Relaxed structures from a DFT study of these cases:
- an In vacancy near the interface of amorphous HfO2 on amorphous In3GaZn2O8
- an In vacancy with added H near the interface of amorphous HfO2 on amorphous In3GaZn2O8

They can include metastable forms and reference structures, such as a clean host or a free molecule. Learned potentials proposed many of the starting structures, and made any amorphous part.

A periodic cell (Ga10HHf40In29O160Zn20, charge -2), relaxed in r2SCAN:
260
Lattice="11 0 0 0 11 0 0 0 26.6804" pbc="T T T"
O 4.34 5.747 0.32
In 1.715 9.258 0.255
O 5.062 0.013 0.495
Ga 0.823 4.092 0.742
O 3.462 8.264 0.71
O 10.49 5.401 0.909
In 9.605 1.844 0.957
Zn 5.075 1.872 1.089
O 0.387 7.795 1.12
O 6.999 5.292 1.421
Zn 6.885 7.377 1.409
O 7.393 9.677 1.474
O 8.83 7.344 1.559
In 9.581 9.394 1.789
O 0.566 2.619 1.906
In 4.859 9.508 1.942
O 0.668 10.234 1.867
In 1.864 0.97 1.98
O 1.929 5.065 1.966
In 3.644 6.507 2.104
Zn 7.21 0.412 2.342
In 8.872 5.268 2.349
O 3.564 2.164 2.407
Ga 0.716 6.46 2.401
O 9.215 0.413 2.484
O 6.43 2.272 2.517
Zn 5.93 4.112 2.466
O 5.373 7.607 2.738
O 9.128 3.199 2.76
O 3.108 10.414 2.884
Zn 3.022 3.798 3.3
O 2.097 7.363 3.265
O 4.592 5.019 3.443
O 5.754 10.699 3.542
O 10.488 5.937 3.661
In 1.49 9.27 3.651
Zn 4.21 0.842 3.832
O 10.224 9.085 3.861
Zn 7.748 2.452 4.005
In 10.976 3.371 4.006
O 0.67 1.264 4.246
O 7.868 5.607 4.234
In 9.916 0.118 4.531
In 5.753 6.581 4.659
In 9.224 7.369 4.695
O 1.834 3.972 4.76
O 7.269 8.108 4.82
O 7.971 0.685 4.954
In 6.617 9.937 5.34
O 3.457 1.356 5.468
O 9.739 3.615 5.637
O 3.805 6.918 5.594
O 7.007 3.089 5.702
O 1.811 9.379 5.677
Ga 8.045 4.651 5.879
In 1.502 1.127 6.241
In 2.579 5.275 6.237
O 4.7 9.716 6.268
O 6.312 5.535 6.361
Ga 3.303 8.483 6.419
O 10.618 0.042 6.51
O 9.881 7.973 6.55
Ga 4.205 0.406 6.881
Zn 5.469 3.566 6.926
In 7.575 1.42 7.003
Zn 0.348 9.159 6.987
O 7.397 10.345 7.231
O 5.514 1.528 7.441
O 8.823 5.341 7.424
O 0.927 5.572 7.382
O 3.811 4.256 7.487
In 10.556 3.992 7.687
O 2.691 0.274 7.877
O 0.825 2.258 7.924
Ga 9.135 7.08 7.948
O 9.032 2.315 8.112
O 2.669 8.122 8.083
Zn 6.302 6.072 8.172
In 10.288 0.587 8.573
O 7.524 7.605 8.715
O 6.323 4.003 8.767
O 0.445 9.801 8.826
Zn 1.513 6.71 8.989
In 6.99 9.705 9.157
O 10.407 7.018 9.28
Zn 2.111 1.943 9.378
Zn 5.327 1.254 9.467
In 2.593 9.692 9.515
In 4.263 4.556 9.595
O 7.206 1.091 9.718
O 4.817 10.291 9.685
In 7.972 3.361 9.783
O 9.992 4.24 9.804
O 5.303 6.38 9.78
O 9.035 10.034 9.753
O 3.965 2.472 9.888
O 2.455 5.448 10.06
Ga 10.517 8.806 10.251
O 10.406 1.224 10.529
O 1.36 8.12 10.597
O 2.311 0.398 10.711
Ga 9.768 5.927 10.777
In 6.913 7.068 10.92
O 1.636 2.909 11.241
O 7.967 5.289 11.184
O 6.584 9.089 11.214
In 8.52 0.558 11.262
O 9.137 7.678 11.304
In 10.595 3.051 11.617
Ga 5.022 10.037 11.632
Zn 0.761 0.377 11.828
O 8.454 2.699 11.785
In 3.534 1.911 11.924
In 2.036 4.874 11.969
O 4.034 4.081 12.08
O 10.857 9.671 12.07
O 10.856 5.246 12.159
O 3.467 9.213 12.231
O 5.386 0.826 12.26
H 4.506 7.314 12.277
O 5.282 6.848 12.659
In 1.532 8.315 12.685
Zn 8.089 4.283 12.918
In 9.204 8.77 13.089
O 8.132 10.693 13.067
O 10.823 1.505 13.157
Ga 4.895 5.093 13.276
O 2.307 6.448 13.449
O 2.637 1.002 13.592
O 6.407 4.218 13.782
O 10.786 7.539 13.85
O 5.385 9.843 13.84
O 1.253 3.915 13.92
O 7.795 7.625 14.04
Zn 5.989 8.056 14.148
Zn 3.395 10.249 14.134
Hf 6.415 0.446 14.206
O 9.282 4.641 14.403
Hf 0.126 5.645 14.358
Zn 9.807 0.722 14.664
Hf 1.221 2.058 14.653
O 2.213 8.726 14.81
O 4.323 5.29 15.031
O 5.239 1.971 15.088
O 8.119 0.469 15.406
Hf 3.121 6.961 15.413
O 0.493 10.96 15.392
Zn 8.374 6.707 15.568
O 10.47 2.437 15.681
O 4.901 7.958 15.747
Hf 5.857 3.923 15.759
O 1.552 5.82 15.98
O 2.482 2.403 16.225
O 3.176 10.736 16.238
O 10.075 5.986 16.259
O 5.932 10.84 16.258
O 7.53 2.843 16.366
Hf 9.317 3.894 16.394
O 6.967 5.497 16.376
Hf 1.431 9.764 16.598
Hf 4.355 1.238 16.815
O 7.658 7.986 17.031
Hf 5.823 8.982 17.222
Hf 7.789 0.94 17.313
O 4.695 3.448 17.343
O 2.549 7.803 17.389
O 10.831 8.315 17.384
O 0.134 4.12 17.632
Hf 0.653 6.448 17.704
O 9.484 10.703 17.657
Hf 2.018 3.34 17.901
O 8.64 4.669 18.202
O 5.954 1.316 18.338
O 9.248 2.083 18.275
Hf 7.091 6.044 18.337
Hf 9.064 8.83 18.317
O 5.341 7.431 18.473
O 1.327 10.688 18.468
O 4.491 9.928 18.561
O 7.243 10.046 18.562
O 3.375 1.919 18.669
O 2.198 5.171 18.782
O 0.909 2.148 19.13
Hf 10.507 0.571 19.213
Hf 3.582 8.157 19.327
Hf 5.237 3.029 19.424
Hf 10.036 3.68 19.431
O 5.997 4.845 19.353
O 10.678 5.877 19.532
O 8.366 7.209 19.482
O 1.457 7.718 19.767
O 10.02 9.502 19.999
Hf 2.517 0.672 20.055
Hf 5.934 10.748 20.055
O 6.819 2.462 20.516
O 4.521 1.069 20.731
O 9.836 1.935 20.714
O 8.708 4.516 20.737
Hf 1.52 5.779 20.66
O 3.62 6.63 20.678
O 2.739 9.698 20.729
O 0.662 0.187 21.002
O 5.15 9.106 20.972
O 4.279 3.721 21.134
O 0.474 3.999 21.06
Hf 9.292 6.362 21.137
Hf 0.708 9.086 21.191
O 7.373 10.737 21.406
O 2.304 1.937 21.698
O 0.086 6.986 21.914
Hf 7.477 3.505 21.996
Hf 0.327 2.146 22.067
O 8.024 7.633 22.088
Hf 4.393 5.514 22.205
O 6.404 5.228 22.381
Hf 4.139 2.169 22.634
O 2.258 5.645 22.552
Hf 3.916 9.15 22.575
Hf 8.204 9.548 22.657
O 1.961 8.573 22.825
O 10.217 9.418 22.798
O 4.174 0.052 23.113
O 8.844 5.383 23.09
O 6.177 2.381 23.258
O 8.884 2.626 23.276
O 4.803 7.379 23.29
O 4.032 4.072 23.621
O 0.607 0.676 23.726
O 0.426 3.253 23.812
Hf 7.247 6.612 23.798
Hf 1.338 6.884 23.823
O 7.263 8.673 24.261
O 8.61 10.936 24.251
Hf 9.72 4.212 24.533
O 3.203 1.861 24.553
Hf 7.518 1.719 24.67
Hf 10.498 10.263 24.689
O 6.124 0.204 24.908
O 10.92 5.916 24.907
O 3.742 9.215 24.858
O 5.754 5.797 24.998
O 2.79 6.316 25.057
Hf 4.114 0.138 25.249
O 0.57 8.515 25.238
Hf 1.163 1.906 25.267
O 8.041 3.524 25.49
O 8.386 6.294 25.49
Hf 3.856 4.317 25.591
Hf 4.476 7.389 25.581
Hf 7.264 9.915 26.077
O 10.827 0.586 26.196
O 10.589 3.136 26.197
O 9.273 9.166 26.217
O 5.285 3.145 26.35
O 2.16 3.521 26.279
Zn 6.749 4.69 26.299
Hf 10.013 7.123 26.353
O 2.372 0.322 26.496
O 7.922 0.977 26.626
O 6.033 8.299 26.554

A periodic cell (Ga10HHf40In29O160Zn20, charge -2), relaxed in r2SCAN:
260
Lattice="11 0 0 0 11 0 0 0 26.6804" pbc="T T T"
O 4.335 5.738 0.323
In 1.712 9.252 0.256
O 5.052 0.014 0.506
Ga 0.825 4.087 0.743
O 3.458 8.258 0.716
O 10.492 5.396 0.915
In 9.604 1.84 0.959
Zn 5.064 1.876 1.09
O 0.384 7.791 1.126
O 6.993 5.29 1.425
Zn 6.884 7.375 1.41
O 7.393 9.664 1.473
O 8.829 7.337 1.567
In 9.579 9.389 1.792
O 0.565 2.617 1.911
In 4.855 9.504 1.945
O 0.668 10.228 1.873
In 1.863 0.964 1.98
O 1.924 5.056 1.98
In 3.639 6.501 2.103
Zn 7.204 0.415 2.307
O 3.556 2.166 2.41
In 8.868 5.263 2.35
Ga 0.712 6.457 2.405
O 9.209 0.409 2.49
O 6.416 2.269 2.53
Zn 5.926 4.112 2.474
O 5.369 7.604 2.742
O 9.118 3.193 2.762
O 3.109 10.412 2.895
Zn 3.017 3.796 3.313
O 2.096 7.356 3.272
O 4.585 5.018 3.451
O 5.766 10.697 3.538
O 10.485 5.93 3.667
In 1.492 9.264 3.658
Zn 4.225 0.845 3.824
O 10.224 9.083 3.868
Zn 7.741 2.433 4.016
In 10.976 3.375 3.995
O 0.665 1.265 4.24
O 7.859 5.611 4.231
In 9.913 0.116 4.535
In 5.747 6.586 4.655
In 9.223 7.367 4.701
O 1.835 3.959 4.788
O 7.267 8.105 4.842
O 7.976 0.684 4.984
In 6.622 9.944 5.343
O 3.47 1.365 5.459
O 9.736 3.628 5.62
O 3.804 6.915 5.619
O 7.007 3.079 5.717
O 1.806 9.365 5.688
Ga 8.027 4.651 5.87
In 1.51 1.15 6.216
In 2.604 5.26 6.257
O 4.696 9.721 6.26
O 6.287 5.522 6.351
Ga 3.304 8.489 6.433
O 10.631 0.055 6.516
O 9.88 7.982 6.557
Ga 4.209 0.409 6.876
Zn 5.463 3.565 6.935
In 7.57 1.416 7.046
Zn 0.339 9.182 6.997
O 7.376 10.341 7.249
O 8.823 5.362 7.395
O 0.961 5.56 7.427
O 5.504 1.536 7.453
O 3.808 4.248 7.548
In 10.538 4.001 7.647
O 2.689 0.287 7.868
O 0.85 2.296 7.892
Ga 9.1 7.099 7.947
O 9.06 2.333 8.098
Zn 6.269 6.108 8.147
O 2.706 8.145 8.115
In 10.314 0.598 8.576
O 7.489 7.597 8.714
O 6.36 4.029 8.759
O 0.465 9.799 8.848
Zn 1.443 6.837 8.927
In 6.989 9.68 9.172
Zn 2.178 1.877 9.271
O 10.377 7.053 9.274
Zn 5.343 1.219 9.486
In 4.378 4.51 9.649
In 2.618 9.693 9.592
O 7.228 1.141 9.68
H 1.794 4.585 9.674
O 5.221 6.392 9.73
O 9.037 10.054 9.742
O 4.808 10.29 9.704
In 8.019 3.4 9.768
O 10.045 4.282 9.784
O 3.984 2.464 9.874
O 2.327 5.338 9.978
Ga 10.499 8.819 10.264
O 10.417 1.253 10.516
O 1.371 8.068 10.592
O 2.275 0.472 10.668
Ga 9.759 5.96 10.795
In 6.797 7.042 10.984
O 7.973 5.295 11.149
In 8.516 0.598 11.238
O 1.67 3.009 11.208
O 6.589 9.107 11.207
O 9.133 7.697 11.33
In 10.624 3.08 11.604
Ga 5.024 10.02 11.685
Zn 0.759 0.395 11.822
O 8.493 2.729 11.756
In 3.534 1.916 11.904
O 4.09 4.16 12.005
O 10.878 9.681 12.049
In 2.086 4.867 12.12
O 5.391 0.853 12.244
O 10.884 5.271 12.155
O 3.323 9.436 12.17
O 5.582 6.76 12.689
In 1.546 8.331 12.686
Zn 8.08 4.281 12.905
O 10.832 1.529 13.137
In 9.216 8.819 13.096
O 8.146 10.769 13.052
Ga 5.045 5.131 13.223
O 2.297 6.47 13.457
O 2.622 1.069 13.583
O 6.411 4.024 13.764
O 10.797 7.563 13.848
O 5.344 9.841 13.783
O 1.236 3.93 13.95
Zn 5.956 8.018 14.073
Zn 3.358 10.296 14.124
Hf 6.399 0.436 14.206
O 7.838 7.952 14.282
O 9.249 4.708 14.393
Hf 0.106 5.681 14.376
Zn 9.769 0.738 14.619
Hf 1.192 2.058 14.678
O 2.224 8.727 14.809
O 4.351 5.279 14.972
O 5.214 1.937 15.104
O 8.102 0.456 15.409
Hf 3.146 6.956 15.394
O 0.476 10.975 15.376
O 10.408 2.454 15.646
Zn 8.378 6.737 15.573
Hf 5.837 3.902 15.739
O 4.911 7.952 15.734
O 1.557 5.838 15.976
O 2.456 2.395 16.238
O 3.149 10.741 16.225
O 5.911 10.807 16.245
O 6.997 5.462 16.349
O 10.075 5.995 16.272
O 7.514 2.829 16.382
Hf 9.277 3.915 16.386
Hf 1.411 9.762 16.584
Hf 4.349 1.215 16.826
O 7.641 7.931 17.106
Hf 5.827 8.958 17.212
Hf 7.79 0.931 17.314
O 4.681 3.427 17.336
O 2.549 7.805 17.387
O 10.828 8.313 17.389
O 0.128 4.104 17.62
Hf 0.661 6.451 17.706
O 9.488 10.687 17.66
Hf 2.013 3.333 17.912
O 8.638 4.659 18.211
O 5.951 1.3 18.338
O 9.244 2.064 18.287
Hf 7.095 6.036 18.325
Hf 9.058 8.819 18.333
O 5.319 7.41 18.464
O 1.323 10.681 18.463
O 4.49 9.917 18.554
O 7.245 10.04 18.559
O 3.369 1.909 18.678
O 2.196 5.17 18.782
O 0.902 2.139 19.137
Hf 10.503 0.557 19.217
O 5.988 4.835 19.338
Hf 3.574 8.146 19.308
Hf 5.235 3.021 19.417
Hf 10.04 3.665 19.427
O 10.677 5.862 19.533
O 8.361 7.186 19.502
O 1.447 7.708 19.762
O 10.013 9.49 20.012
Hf 2.516 0.657 20.056
Hf 5.935 10.738 20.051
O 6.813 2.453 20.518
O 4.519 1.053 20.734
O 9.836 1.923 20.723
O 8.716 4.494 20.745
Hf 1.517 5.771 20.661
O 3.611 6.628 20.681
O 2.738 9.683 20.728
O 0.663 0.173 21.004
O 5.157 9.101 20.976
O 4.276 3.71 21.13
O 0.478 3.987 21.061
Hf 9.291 6.344 21.139
Hf 0.708 9.073 21.193
O 7.378 10.728 21.403
O 2.305 1.923 21.7
O 0.085 6.976 21.918
Hf 7.475 3.493 21.997
Hf 0.33 2.137 22.066
O 8.03 7.622 22.098
Hf 4.39 5.504 22.197
O 6.402 5.219 22.378
Hf 4.139 2.157 22.631
O 2.256 5.634 22.554
Hf 3.917 9.139 22.569
Hf 8.203 9.54 22.657
O 1.96 8.563 22.827
O 10.215 9.411 22.805
O 4.173 0.041 23.117
O 8.837 5.37 23.099
O 6.174 2.371 23.265
O 8.877 2.615 23.287
O 4.802 7.368 23.292
O 4.031 4.064 23.618
O 0.607 0.667 23.731
O 0.423 3.243 23.814
Hf 7.243 6.603 23.799
Hf 1.336 6.874 23.823
O 7.258 8.665 24.263
O 8.604 10.926 24.261
Hf 9.719 4.2 24.535
O 3.203 1.853 24.556
Hf 7.512 1.714 24.679
Hf 10.495 10.256 24.692
O 6.12 0.195 24.917
O 10.916 5.908 24.91
O 3.736 9.206 24.864
O 5.749 5.786 25.001
O 2.787 6.307 25.06
O 0.568 8.507 25.242
Hf 4.111 0.129 25.25
Hf 1.163 1.899 25.269
O 8.045 3.513 25.506
O 8.379 6.293 25.498
Hf 3.857 4.309 25.586
Hf 4.472 7.381 25.58
Hf 7.265 9.901 26.073
O 10.823 0.582 26.201
O 10.592 3.132 26.202
O 9.273 9.158 26.221
O 5.289 3.137 26.346
O 2.162 3.515 26.283
Zn 6.75 4.686 26.302
Hf 10.011 7.115 26.355
O 2.368 0.316 26.499
O 7.914 0.968 26.642
O 6.026 8.293 26.556

A periodic cell (Ga10HHf40In29O160Zn20, charge -2), relaxed in r2SCAN:
260
Lattice="11 0 0 0 11 0 0 0 26.6804" pbc="T T T"
O 4.339 5.733 0.32
In 1.714 9.248 0.253
O 5.06 0.001 0.492
Ga 0.823 4.084 0.74
O 3.459 8.252 0.708
O 10.489 5.392 0.91
In 9.603 1.836 0.959
Zn 5.074 1.861 1.082
O 0.385 7.787 1.122
O 7 5.283 1.421
Zn 6.886 7.368 1.405
O 7.39 9.665 1.472
O 8.83 7.334 1.562
In 9.575 9.386 1.79
O 0.561 2.612 1.905
In 4.859 9.495 1.937
O 0.662 10.229 1.861
In 1.86 0.963 1.97
O 1.927 5.055 1.968
In 3.642 6.495 2.102
Zn 7.206 0.405 2.331
O 3.56 2.157 2.395
In 8.872 5.258 2.35
Ga 0.715 6.452 2.4
O 9.21 0.405 2.486
O 6.421 2.259 2.523
Zn 5.926 4.099 2.453
O 5.372 7.595 2.732
O 9.12 3.188 2.768
O 3.106 10.405 2.871
Zn 3.02 3.786 3.299
O 2.096 7.356 3.264
O 4.592 5.004 3.436
O 5.754 10.689 3.537
In 1.484 9.265 3.639
O 10.49 5.925 3.661
Zn 4.211 0.835 3.812
O 10.222 9.08 3.863
Zn 7.736 2.435 4.016
In 10.97 3.369 4.004
O 0.661 1.264 4.247
O 7.876 5.595 4.239
In 9.911 0.115 4.534
In 5.763 6.564 4.644
In 9.226 7.359 4.696
O 1.833 3.951 4.763
O 7.27 8.097 4.808
O 7.968 0.677 4.969
In 6.62 9.927 5.333
O 3.447 1.351 5.444
O 9.752 3.621 5.649
O 3.812 6.897 5.574
O 7.019 3.074 5.721
O 1.807 9.372 5.663
Ga 8.053 4.639 5.887
In 1.498 1.154 6.237
In 2.579 5.265 6.229
O 6.311 5.519 6.349
O 4.691 9.704 6.252
Ga 3.298 8.463 6.379
O 10.624 0.05 6.512
O 9.875 7.965 6.552
Ga 4.203 0.401 6.845
Zn 5.47 3.563 6.92
In 7.565 1.401 7.041
Zn 0.341 9.155 6.97
O 7.391 10.322 7.226
O 5.498 1.518 7.436
O 8.816 5.337 7.442
O 0.923 5.58 7.361
O 3.795 4.219 7.474
In 10.569 4.001 7.688
O 2.701 0.29 7.866
O 0.834 2.259 7.943
Ga 9.139 7.08 7.963
O 2.649 8.096 8.039
O 9.029 2.325 8.127
Zn 6.302 6.097 8.142
In 10.296 0.591 8.572
O 7.529 7.599 8.723
O 6.307 3.997 8.764
O 0.458 9.801 8.812
Zn 1.506 6.707 8.987
In 7.029 9.69 9.165
O 10.429 7.045 9.286
Zn 2.101 1.987 9.425
In 2.591 9.704 9.405
Zn 5.3 1.226 9.459
In 4.246 4.557 9.576
O 7.177 1.003 9.661
O 5.247 6.394 9.692
In 7.994 3.453 9.753
O 10.017 4.284 9.798
O 9.074 10.054 9.759
O 4.773 10.268 9.75
O 3.962 2.463 9.913
O 2.407 5.402 10.032
Ga 10.534 8.82 10.268
O 10.411 1.266 10.515
O 1.403 8.165 10.629
O 2.295 0.35 10.755
Ga 9.761 5.973 10.794
In 6.765 7.033 10.972
In 8.5 0.61 11.231
O 7.97 5.318 11.163
O 6.634 9.104 11.21
O 1.653 2.908 11.267
O 9.169 7.71 11.325
In 10.601 3.099 11.607
O 8.452 2.733 11.723
Ga 5.133 10.08 11.684
H 2.848 10.319 11.732
Zn 0.699 0.43 11.827
In 3.588 1.999 11.98
In 2.063 4.906 11.98
O 4.057 4.129 12.083
O 10.86 9.701 12.101
O 10.866 5.269 12.159
O 3.321 9.574 12.228
O 5.428 0.887 12.27
O 5.512 6.789 12.673
In 1.458 8.309 12.737
Zn 8.073 4.285 12.901
O 8.118 10.777 13.048
In 9.177 8.826 13.086
O 10.799 1.551 13.16
Ga 5.011 5.151 13.234
O 2.267 6.465 13.463
O 2.649 1.061 13.606
O 6.407 4.071 13.77
O 5.345 9.84 13.757
O 1.252 3.933 13.92
O 10.75 7.547 13.875
Zn 5.94 8.006 14.081
Hf 6.414 0.436 14.225
O 7.817 7.928 14.27
Zn 3.396 10.331 14.271
O 9.263 4.672 14.387
Hf 0.118 5.655 14.364
Zn 9.792 0.74 14.664
Hf 1.205 2.086 14.657
O 2.224 8.742 14.793
O 4.355 5.301 15.001
O 5.225 1.947 15.1
O 8.116 0.438 15.424
Hf 3.131 6.948 15.391
O 0.486 10.967 15.384
Zn 8.397 6.747 15.575
O 10.441 2.455 15.676
Hf 5.848 3.916 15.738
O 4.888 7.978 15.731
O 1.557 5.822 15.981
O 2.465 2.403 16.234
O 5.9 10.805 16.235
O 10.076 5.982 16.267
O 3.148 10.74 16.271
O 7.521 2.823 16.372
Hf 9.284 3.911 16.387
O 7.01 5.466 16.351
Hf 1.392 9.755 16.607
Hf 4.356 1.237 16.83
O 7.64 7.936 17.104
Hf 5.824 8.956 17.215
Hf 7.795 0.933 17.325
O 4.694 3.427 17.336
O 2.535 7.807 17.381
O 10.82 8.308 17.388
O 0.127 4.11 17.631
Hf 0.654 6.441 17.706
O 9.495 10.687 17.666
Hf 2.008 3.333 17.91
O 8.637 4.656 18.211
O 5.949 1.301 18.333
O 9.239 2.064 18.294
Hf 7.098 6.035 18.325
Hf 9.055 8.821 18.338
O 5.314 7.404 18.455
O 1.319 10.675 18.472
O 4.497 9.908 18.563
O 7.246 10.046 18.555
O 3.369 1.914 18.679
O 2.196 5.169 18.782
O 0.901 2.135 19.135
Hf 10.502 0.557 19.227
O 5.989 4.839 19.341
Hf 3.571 8.141 19.307
Hf 5.238 3.025 19.42
Hf 10.038 3.667 19.433
O 10.676 5.864 19.535
O 8.361 7.187 19.501
O 1.448 7.707 19.762
O 10.012 9.489 20.016
Hf 2.518 0.659 20.059
Hf 5.934 10.735 20.055
O 6.816 2.455 20.513
O 4.521 1.054 20.732
O 9.836 1.923 20.727
O 8.714 4.498 20.744
Hf 1.517 5.771 20.662
O 3.613 6.627 20.68
O 2.741 9.683 20.727
O 0.665 0.173 21.008
O 5.163 9.099 20.982
O 4.277 3.711 21.13
O 0.478 3.987 21.06
Hf 9.291 6.346 21.143
Hf 0.71 9.073 21.195
O 7.385 10.73 21.396
O 2.305 1.926 21.698
O 0.087 6.976 21.918
Hf 7.476 3.494 21.997
Hf 0.33 2.137 22.07
O 8.029 7.623 22.095
Hf 4.391 5.505 22.199
O 6.403 5.219 22.377
Hf 4.14 2.159 22.632
O 2.257 5.634 22.553
Hf 3.919 9.137 22.57
Hf 8.204 9.541 22.655
O 1.961 8.562 22.826
O 10.217 9.408 22.804
O 4.17 0.041 23.112
O 8.839 5.372 23.096
O 6.176 2.371 23.259
O 8.88 2.616 23.283
O 4.803 7.366 23.29
O 4.033 4.063 23.617
O 0.607 0.667 23.729
O 0.425 3.244 23.814
Hf 7.243 6.604 23.798
Hf 1.337 6.873 23.824
O 7.258 8.667 24.26
O 8.607 10.928 24.253
Hf 9.719 4.201 24.535
O 3.204 1.854 24.553
Hf 7.515 1.712 24.675
Hf 10.495 10.255 24.692
O 6.121 0.196 24.907
O 10.917 5.907 24.909
O 3.74 9.203 24.857
O 5.751 5.785 24.997
O 2.788 6.304 25.059
Hf 4.112 0.127 25.244
O 0.568 8.505 25.239
Hf 1.163 1.897 25.268
O 8.043 3.514 25.498
O 8.38 6.29 25.493
Hf 3.857 4.305 25.587
Hf 4.474 7.377 25.579
Hf 7.261 9.904 26.074
O 10.824 0.58 26.198
O 10.589 3.128 26.198
O 9.271 9.158 26.218
O 5.29 3.134 26.346
O 2.161 3.511 26.281
Zn 6.751 4.686 26.298
Hf 10.011 7.114 26.354
O 2.369 0.312 26.491
O 7.917 0.968 26.632
O 6.03 8.288 26.552
